MgTl2SiTe2Se2 (C2)

This crystal was built from MgTl2SiTe4 (I-42m; itself a constructed crystal) by replacing 50% of the Te by Se in an ordered pattern.

How was it computed?
We optimised the atoms and lattice with plane-wave r2SCAN in VASP, keeping the symmetry. For comparison we relaxed it with the hybrid HSE06 (VASP) and PBEsol (VASP).

Computing times, on virtual CPUs of a shared Intel Xeon server
Method | k-points | One run
r2SCAN (VASP) | 4×4×4 | not given
r2SCAN (GPAW) | 4×4×4 | 4.7 min on 4 CPUs
PBEsol (VASP) | 4×4×4 | not given
MVS (VASP) | 4×4×4 | not given
TASK (GPAW) | 4×4×4 | 2.9 min on 2 CPUs
HSE06 (VASP) | 2×2×2 | not given
HSEsol (VASP) | 3×3×3 | not given
One run is the wall time to compute the 8-atom cell from scratch, at fixed geometry with those k-points, plus any analysis of its bands, orbitals and charges, which differs between methods. Semilocal runs correct the energies, forces and stresses of HSE06 (VASP) and HSEsol (VASP) for a coarse k-mesh, and a single run's time leaves them out.

Spin-orbit coupling is left out of the properties listed below, though the crystal holds Te and Tl. The HSE06 k-mesh is coarse, which can put its gap about 0.1 eV off.

Where are the atoms?
The crystal is monoclinic (C2). Its primitive cell in extended XYZ format, in Å:
8
Lattice="-4.2306 4.2668 3.4039 4.1672 -4.2668 3.3267 4.2306 4.2668 -3.4039" pbc="T T T"
Mg 0 0.174 0
Si -0.032 0.012 3.365
Se 1.237 1.294 4.786
Se 2.93 5.561 -1.46
Te 2.751 2.839 1.458
Te 1.417 -1.428 1.869
Tl -0.032 3.993 3.365
Tl 0 4.622 0

What does the calculation predict?
Property | Method and value
Band gap (eV) | r2SCAN gives 1.01, HSE06 gives 1.30, PBEsol gives 0.41
Formation energy (eV/atom) | r2SCAN gives −0.631, HSE06 gives −0.612, PBEsol gives −0.490
Volume per atom (Å³) | r2SCAN gives 30.14, HSE06 gives 30.45, PBEsol gives 28.10
Bulk modulus (GPa) | r2SCAN gives 21, HSE06 gives 16, PBEsol gives 26

In r2SCAN the gap is indirect; the valence edge is mainly Te p and Tl s; the conduction edge is mainly Tl p. TASK in the program GPAW disagrees on the band gap, giving 1.69 eV.

What is known of its stability?
At 0 K, PBEsol finds no imaginary vibration at the zone centre, though the machine-learned potential PET-OMat-S finds a vibration that is very soft or unstable. Its r2SCAN energy of mixing from MgTl2SiTe4 and MgTl2SiSe4 in the I-42m structure is +6 meV/atom.